Relaxed structures from a DFT study of the gas-phase abstraction NbF5 + SiH3 → NbF4 + SiH3F

They can include metastable forms and fragments. Learned potentials proposed many of the starting structures.

The products' complex (5 F, 3 H, 1 Nb and 1 Si atoms, doublet), relaxed in ωB97X-D3(BJ):
10
pbc="F F F"
Nb -0.804 1.228 0.863
F -1.796 2.156 2.16
F -0.605 -0.61 1.315
F 0.829 2.06 1.211
F 0.455 0.272 -0.868
F -2.089 1.308 -0.489
Si 0.908 -1.313 -1.002
H 1.759 -1.63 0.157
H -0.325 -2.116 -1.078
H 1.668 -1.354 -2.269

The reactants' complex (5 F, 3 H, 1 Nb and 1 Si atoms, doublet), relaxed in ωB97X-D3(BJ):
10
pbc="F F F"
Nb -1.129 0.535 -0.397
F -0.867 1.46 1.2
F -1.686 -0.913 0.642
F 0.124 1.687 -1.16
F -0.663 -0.704 -1.717
F -2.72 1.211 -1.021
Si 1.494 -0.701 0.532
H 1.222 -2.156 0.515
H 2.482 -0.265 -0.48
H 1.743 -0.154 1.886
